Relaxed structures from a DFT study of Mo (Im-3m); under a constant hydrostatic pressure of 4 GPa, in shear on (112) along [-1-11]

They can include metastable forms, forms that only their symmetry keeps from distorting, and reference structures, such as a clean host or a free molecule. Many lattices were held, and may come from another functional.

The crystal (Mo), relaxed in r2SCAN with the lattice free, under a hydrostatic pressure of 4 GPa:
{"group": "Im-3m", "cell": {"a": 3.136}, "sites": [["Mo", "2a", 0, 0, 0]]}

The crystal (Mo), relaxed in r2SCAN with its shear strain held at 1.4% and its other strains free, under a hydrostatic pressure of 4 GPa:
{"group": "C2/m", "cell": {"a": 3.154, "b": 4.442, "c": 2.701, "beta": 125.39}, "sites": [["Mo", "2a", 0, 0, 0]]}

The crystal (Mo), relaxed in r2SCAN with its shear strain held at 3.5% and its other strains free, under a hydrostatic pressure of 4 GPa:
{"group": "C2/m", "cell": {"a": 3.182, "b": 4.453, "c": 2.681, "beta": 125.66}, "sites": [["Mo", "2a", 0, 0, 0]]}

The crystal (Mo), relaxed in r2SCAN with its shear strain held at 7% and its other strains free, under a hydrostatic pressure of 4 GPa:
{"group": "C2/m", "cell": {"a": 3.232, "b": 4.476, "c": 2.652, "beta": 126.32}, "sites": [["Mo", "2a", 0, 0, 0]]}

The crystal (Mo), relaxed in r2SCAN with its shear strain held at 10.5% and its other strains free, under a hydrostatic pressure of 4 GPa:
{"group": "C2/m", "cell": {"a": 3.286, "b": 4.499, "c": 2.632, "beta": 127.21}, "sites": [["Mo", "2a", 0, 0, 0]]}

The crystal (Mo), relaxed in r2SCAN with its shear strain held at 14% and its other strains free, under a hydrostatic pressure of 4 GPa:
{"group": "C2/m", "cell": {"a": 3.342, "b": 4.525, "c": 2.617, "beta": 128.28}, "sites": [["Mo", "2a", 0, 0, 0]]}

The crystal (Mo), relaxed in r2SCAN with its shear strain held at 21% and its other strains free, under a hydrostatic pressure of 4 GPa:
{"group": "C2/m", "cell": {"a": 3.459, "b": 4.578, "c": 2.606, "beta": 130.72}, "sites": [["Mo", "2a", 0, 0, 0]]}

The crystal (Mo), relaxed in r2SCAN with its shear strain held at 19.25% and its other strains free, under a hydrostatic pressure of 4 GPa:
{"group": "C2/m", "cell": {"a": 3.429, "b": 4.565, "c": 2.607, "beta": 130.09}, "sites": [["Mo", "2a", 0, 0, 0]]}

The crystal (Mo), relaxed in r2SCAN with its shear strain held at 17.5% and its other strains free, under a hydrostatic pressure of 4 GPa:
{"group": "C2/m", "cell": {"a": 3.4, "b": 4.551, "c": 2.609, "beta": 129.46}, "sites": [["Mo", "2a", 0, 0, 0]]}

The crystal (Mo), relaxed in PBEsol with the lattice free, under a hydrostatic pressure of 4 GPa:
{"group": "Im-3m", "cell": {"a": 3.116}, "sites": [["Mo", "2a", 0, 0, 0]]}

The crystal (Mo), relaxed in PBEsol with its shear strain held at 1.4% and its other strains free, under a hydrostatic pressure of 4 GPa:
{"group": "C2/m", "cell": {"a": 3.134, "b": 4.412, "c": 2.684, "beta": 125.4}, "sites": [["Mo", "2a", 0, 0, 0]]}

The crystal (Mo), relaxed in PBEsol with its shear strain held at 3.5% and its other strains free, under a hydrostatic pressure of 4 GPa:
{"group": "C2/m", "cell": {"a": 3.163, "b": 4.423, "c": 2.664, "beta": 125.67}, "sites": [["Mo", "2a", 0, 0, 0]]}

The crystal (Mo), relaxed in PBEsol with its shear strain held at 7% and its other strains free, under a hydrostatic pressure of 4 GPa:
{"group": "C2/m", "cell": {"a": 3.213, "b": 4.443, "c": 2.636, "beta": 126.33}, "sites": [["Mo", "2a", 0, 0, 0]]}

The crystal (Mo), relaxed in PBEsol with its shear strain held at 10.5% and its other strains free, under a hydrostatic pressure of 4 GPa:
{"group": "C2/m", "cell": {"a": 3.267, "b": 4.462, "c": 2.616, "beta": 127.18}, "sites": [["Mo", "2a", 0, 0, 0]]}

The crystal (Mo), relaxed in PBEsol with its shear strain held at 14% and its other strains free, under a hydrostatic pressure of 4 GPa:
{"group": "C2/m", "cell": {"a": 3.323, "b": 4.484, "c": 2.603, "beta": 128.23}, "sites": [["Mo", "2a", 0, 0, 0]]}

The crystal (Mo), relaxed in PBEsol with its shear strain held at 21% and its other strains free, under a hydrostatic pressure of 4 GPa:
{"group": "C2/m", "cell": {"a": 3.442, "b": 4.527, "c": 2.592, "beta": 130.63}, "sites": [["Mo", "2a", 0, 0, 0]]}

The crystal (Mo), relaxed in PBEsol with its shear strain held at 19.25% and its other strains free, under a hydrostatic pressure of 4 GPa:
{"group": "C2/m", "cell": {"a": 3.413, "b": 4.517, "c": 2.594, "beta": 130.03}, "sites": [["Mo", "2a", 0, 0, 0]]}

The crystal (Mo), relaxed in PBEsol with its shear strain held at 17.5% and its other strains free, under a hydrostatic pressure of 4 GPa:
{"group": "C2/m", "cell": {"a": 3.382, "b": 4.506, "c": 2.595, "beta": 129.4}, "sites": [["Mo", "2a", 0, 0, 0]]}

The crystal (Mo), relaxed in RPBE with the lattice free, under a hydrostatic pressure of 4 GPa:
{"group": "Im-3m", "cell": {"a": 3.159}, "sites": [["Mo", "2a", 0, 0, 0]]}

The crystal (Mo), relaxed in RPBE with its shear strain held at 1.4% and its other strains free, under a hydrostatic pressure of 4 GPa:
{"group": "C2/m", "cell": {"a": 3.177, "b": 4.474, "c": 2.721, "beta": 125.4}, "sites": [["Mo", "2a", 0, 0, 0]]}

The crystal (Mo), relaxed in RPBE with its shear strain held at 3.5% and its other strains free, under a hydrostatic pressure of 4 GPa:
{"group": "C2/m", "cell": {"a": 3.206, "b": 4.484, "c": 2.701, "beta": 125.67}, "sites": [["Mo", "2a", 0, 0, 0]]}

The crystal (Mo), relaxed in RPBE with its shear strain held at 7% and its other strains free, under a hydrostatic pressure of 4 GPa:
{"group": "C2/m", "cell": {"a": 3.257, "b": 4.504, "c": 2.673, "beta": 126.33}, "sites": [["Mo", "2a", 0, 0, 0]]}

The crystal (Mo), relaxed in RPBE with its shear strain held at 10.5% and its other strains free, under a hydrostatic pressure of 4 GPa:
{"group": "C2/m", "cell": {"a": 3.312, "b": 4.524, "c": 2.653, "beta": 127.19}, "sites": [["Mo", "2a", 0, 0, 0]]}

The crystal (Mo), relaxed in RPBE with its shear strain held at 14% and its other strains free, under a hydrostatic pressure of 4 GPa:
{"group": "C2/m", "cell": {"a": 3.37, "b": 4.548, "c": 2.639, "beta": 128.25}, "sites": [["Mo", "2a", 0, 0, 0]]}

The crystal (Mo), relaxed in RPBE with its shear strain held at 21% and its other strains free, under a hydrostatic pressure of 4 GPa:
{"group": "C2/m", "cell": {"a": 3.491, "b": 4.593, "c": 2.629, "beta": 130.65}, "sites": [["Mo", "2a", 0, 0, 0]]}

The crystal (Mo), relaxed in RPBE with its shear strain held at 19.25% and its other strains free, under a hydrostatic pressure of 4 GPa:
{"group": "C2/m", "cell": {"a": 3.46, "b": 4.581, "c": 2.63, "beta": 130.04}, "sites": [["Mo", "2a", 0, 0, 0]]}

The crystal (Mo), relaxed in RPBE with its shear strain held at 17.5% and its other strains free, under a hydrostatic pressure of 4 GPa:
{"group": "C2/m", "cell": {"a": 3.429, "b": 4.57, "c": 2.632, "beta": 129.42}, "sites": [["Mo", "2a", 0, 0, 0]]}
